Relaxed surfaces of LuB12 (Fm-3m)

Miller indices refer to the conventional cell with roughly a = 7.4 Å. A slab's termination, or an adsorbate's site, needn't be the most stable one. Unless it was free, the lattice is the bulk crystal's, which may come from another functional.

A (100) slab (48 B and 4 Lu atoms), relaxed in RPBE with the first 18 atoms held:
52
Lattice="7.5006 0 0 0 7.5006 0 0 0 21.472" pbc="T T F"
Lu 3.75 0 10.102
B 1.269 1.269 10.102
B 6.232 1.269 10.102
B 2.482 2.482 10.102
B 5.019 2.482 10.102
Lu 0 3.75 10.102
B 2.482 5.019 10.102
B 5.019 5.019 10.102
B 1.269 6.232 10.102
B 6.232 6.232 10.102
B 1.269 0 11.37
B 6.232 0 11.37
B 0 1.269 11.37
B 3.75 2.482 11.37
B 2.482 3.75 11.37
B 5.019 3.75 11.37
B 3.75 5.019 11.37
B 0 6.232 11.37
B 3.75 0.851 7.724
B 0 2.892 7.727
B 1.413 3.75 7.749
B 6.087 3.75 7.749
B 0 4.608 7.727
B 3.75 6.649 7.724
B 2.338 0 7.776
B 5.163 0 7.776
B 2.802 3.75 8.63
B 4.698 3.75 8.63
B 0.969 0 8.665
B 6.532 0 8.665
B 0 1.465 8.797
B 3.75 2.281 8.794
B 3.75 5.22 8.794
B 0 6.035 8.797
B 2.474 0 12.54
B 5.026 0 12.54
B 3.75 1.277 12.503
B 3.75 6.224 12.503
B 0 2.372 12.772
B 1.374 3.75 12.791
B 6.127 3.75 12.791
B 0 5.128 12.772
B 1.535 2.224 13.61
B 5.966 2.224 13.61
Lu 3.75 3.75 13.641
B 1.535 5.277 13.61
B 5.966 5.277 13.61
Lu 0 0 13.65
B 2.744 1.065 13.91
B 4.756 1.065 13.91
B 2.744 6.436 13.91
B 4.756 6.436 13.91

A (100) slab (48 B and 4 Lu atoms), relaxed in RPBE with the first 26 atoms held:
52
Lattice="7.5006 0 0 0 7.5006 0 0 0 21.472" pbc="T T F"
B 2.338 0 6.526
B 5.163 0 6.526
B 3.75 0.851 6.474
B 0 2.892 6.477
B 1.413 3.75 6.499
B 6.087 3.75 6.499
B 0 4.608 6.477
B 3.75 6.649 6.474
B 0.969 0 7.415
B 6.532 0 7.415
B 2.802 3.75 7.38
B 4.698 3.75 7.38
B 0 1.465 7.547
B 3.75 2.281 7.544
B 3.75 5.22 7.544
B 0 6.035 7.547
Lu 3.75 0 8.852
B 1.269 1.269 8.852
B 6.232 1.269 8.852
B 2.482 2.482 8.852
B 5.019 2.482 8.852
Lu 0 3.75 8.852
B 2.482 5.019 8.852
B 5.019 5.019 8.852
B 1.269 6.232 8.852
B 6.232 6.232 8.852
B 1.258 0 10.09
B 6.243 0 10.09
B 0 1.287 10.13
B 3.75 2.561 10.095
B 2.414 3.75 10.084
B 5.086 3.75 10.084
B 3.75 4.94 10.095
B 0 6.213 10.13
B 3.75 1.311 11.208
B 3.75 6.189 11.208
B 2.49 0 11.251
B 5.011 0 11.251
B 0 2.365 11.536
B 1.355 3.75 11.533
B 6.145 3.75 11.533
B 0 5.135 11.536
B 1.541 2.222 12.348
B 5.959 2.222 12.348
B 1.541 5.279 12.348
B 5.959 5.279 12.348
Lu 0 0 12.391
Lu 3.75 3.75 12.369
B 2.768 1.076 12.625
B 4.733 1.076 12.625
B 2.768 6.424 12.625
B 4.733 6.424 12.625

A (100) slab (48 B and 4 Lu atoms), relaxed in RPBE with the first 26 atoms held:
52
Lattice="7.5006 0 0 0 7.5006 0 0 0 21.472" pbc="T T F"
B 2.744 1.065 6.312
B 4.756 1.065 6.312
B 2.744 6.436 6.312
B 4.756 6.436 6.312
Lu 0 0 6.572
B 1.535 2.224 6.612
B 5.966 2.224 6.612
Lu 3.75 3.75 6.581
B 1.535 5.277 6.612
B 5.966 5.277 6.612
B 1.374 3.75 7.431
B 6.127 3.75 7.431
B 0 2.372 7.45
B 0 5.128 7.45
B 2.474 0 7.682
B 5.026 0 7.682
B 3.75 1.277 7.719
B 3.75 6.224 7.719
B 1.269 0 8.852
B 6.232 0 8.852
B 0 1.269 8.852
B 3.75 2.482 8.852
B 2.482 3.75 8.852
B 5.019 3.75 8.852
B 3.75 5.019 8.852
B 0 6.232 8.852
Lu 0 3.75 9.798
Lu 3.75 0 9.906
B 1.256 1.278 10.133
B 6.245 1.278 10.133
B 2.472 2.516 10.138
B 5.028 2.516 10.138
B 2.472 4.985 10.138
B 5.028 4.985 10.138
B 1.256 6.222 10.133
B 6.245 6.222 10.133
B 0 1.465 11.396
B 3.75 2.277 11.393
B 3.75 5.223 11.393
B 0 6.035 11.396
B 0.962 0 11.527
B 6.538 0 11.527
B 2.824 3.75 11.582
B 4.677 3.75 11.582
B 2.345 0 12.369
B 5.156 0 12.369
B 3.75 0.842 12.402
B 0 2.908 12.377
B 1.409 3.75 12.38
B 6.092 3.75 12.38
B 0 4.593 12.377
B 3.75 6.658 12.402

A (100) slab with O added as an adsorbate (48 B, 4 Lu and 1 O atoms), relaxed in RPBE with the first 26 atoms held:
53
Lattice="7.5006 0 0 0 7.5006 0 0 0 21.472" pbc="T T F"
B 2.338 0 6.526
B 5.163 0 6.526
B 3.75 0.851 6.474
B 0 2.892 6.477
B 1.413 3.75 6.499
B 6.087 3.75 6.499
B 0 4.608 6.477
B 3.75 6.649 6.474
B 0.969 0 7.415
B 6.532 0 7.415
B 2.802 3.75 7.38
B 4.698 3.75 7.38
B 0 1.465 7.547
B 3.75 2.281 7.544
B 3.75 5.22 7.544
B 0 6.035 7.547
Lu 3.75 0 8.852
B 1.269 1.269 8.852
B 6.232 1.269 8.852
B 2.482 2.482 8.852
B 5.019 2.482 8.852
Lu 0 3.75 8.852
B 2.482 5.019 8.852
B 5.019 5.019 8.852
B 1.269 6.232 8.852
B 6.232 6.232 8.852
B 1.271 0.009 10.057
B 6.224 0.023 10.137
B 7.497 1.286 10.131
B 3.775 2.56 10.136
B 2.436 3.75 10.071
B 5.1 3.753 10.085
B 3.756 4.939 10.057
B 0 6.26 10.142
B 3.719 6.174 11.157
B 2.486 7.497 11.215
B 4.971 0.006 11.317
B 3.762 1.315 11.289
B 7.462 2.481 11.421
B 6.239 3.715 11.471
B 1.348 3.765 11.472
B 7.492 5.177 11.529
B 1.406 2.245 12.294
Lu 3.694 3.789 12.345
B 5.922 5.143 12.327
B 1.51 5.23 12.321
Lu 0.135 7.494 12.461
B 2.618 1.079 12.579
B 2.751 6.337 12.575
B 4.649 6.323 12.594
B 4.349 0.783 12.848
B 5.564 1.087 13.886
O 6.683 0.914 14.425

A (100) slab with O added as an adsorbate (48 B, 4 Lu and 1 O atoms), relaxed in RPBE with the first 26 atoms held:
53
Lattice="7.5006 0 0 0 7.5006 0 0 0 21.472" pbc="T T F"
B 2.744 1.065 6.312
B 4.756 1.065 6.312
B 2.744 6.436 6.312
B 4.756 6.436 6.312
Lu 0 0 6.572
B 1.535 2.224 6.612
B 5.966 2.224 6.612
Lu 3.75 3.75 6.581
B 1.535 5.277 6.612
B 5.966 5.277 6.612
B 1.374 3.75 7.431
B 6.127 3.75 7.431
B 0 2.372 7.45
B 0 5.128 7.45
B 2.474 0 7.682
B 5.026 0 7.682
B 3.75 1.277 7.719
B 3.75 6.224 7.719
B 1.269 0 8.852
B 6.232 0 8.852
B 0 1.269 8.852
B 3.75 2.482 8.852
B 2.482 3.75 8.852
B 5.019 3.75 8.852
B 3.75 5.019 8.852
B 0 6.232 8.852
Lu 7.498 3.744 9.795
Lu 3.749 7.5 9.906
B 6.229 1.258 10.112
B 5.033 2.502 10.128
B 5.019 5.011 10.111
B 1.281 6.197 10.129
B 6.217 6.236 10.098
B 1.25 1.309 10.152
B 2.478 2.56 10.175
B 2.501 4.96 10.156
B 7.477 5.98 11.317
B 7.438 1.433 11.368
B 3.793 2.299 11.433
B 3.793 5.23 11.419
B 4.773 3.76 11.546
B 0.941 7.479 11.519
B 6.535 7.459 11.517
B 2.905 3.784 11.673
B 6.195 3.935 12.332
B 0.181 4.539 12.314
B 3.758 0.838 12.38
B 3.742 6.661 12.429
B 2.333 7.489 12.357
B 5.156 7.469 12.365
B 0.138 2.766 12.49
B 1.614 3.753 12.745
O 1.188 2.601 13.449

A (100) slab (48 B and 4 Lu atoms), relaxed in RPBE with the first 26 atoms held:
52
Lattice="7.5006 0 0 0 7.5006 0 0 0 21.472" pbc="T T F"
B 2.338 0 6.526
B 5.163 0 6.526
B 3.75 0.851 6.474
B 0 2.892 6.477
B 1.413 3.75 6.499
B 6.087 3.75 6.499
B 0 4.608 6.477
B 3.75 6.649 6.474
B 0.969 0 7.415
B 6.532 0 7.415
B 2.802 3.75 7.38
B 4.698 3.75 7.38
B 0 1.465 7.547
B 3.75 2.281 7.544
B 3.75 5.22 7.544
B 0 6.035 7.547
Lu 3.75 0 8.852
B 1.269 1.269 8.852
B 6.232 1.269 8.852
B 2.482 2.482 8.852
B 5.019 2.482 8.852
Lu 0 3.75 8.852
B 2.482 5.019 8.852
B 5.019 5.019 8.852
B 1.269 6.232 8.852
B 6.232 6.232 8.852
B 1.288 7.494 10.043
B 0.016 1.254 10.112
B 3.746 2.539 10.089
B 5.069 3.739 10.089
B 2.461 3.759 10.082
B 3.766 4.989 10.111
B 7.495 6.248 10.116
B 6.215 0.028 10.161
B 2.503 0 11.213
B 3.739 1.336 11.265
B 3.76 6.195 11.329
B 7.498 2.42 11.399
B 6.259 3.579 11.408
B 0.012 5.064 11.414
B 5.041 0.06 11.492
B 1.384 3.723 11.474
B 1.387 2.176 12.303
B 6.041 4.932 12.274
B 1.452 5.227 12.306
Lu 3.701 3.768 12.372
Lu 0.044 7.424 12.394
B 4.991 6.147 12.646
B 2.498 6.477 12.586
B 2.597 0.982 12.653
B 4.444 1.357 12.769
B 4.986 0.062 13.399
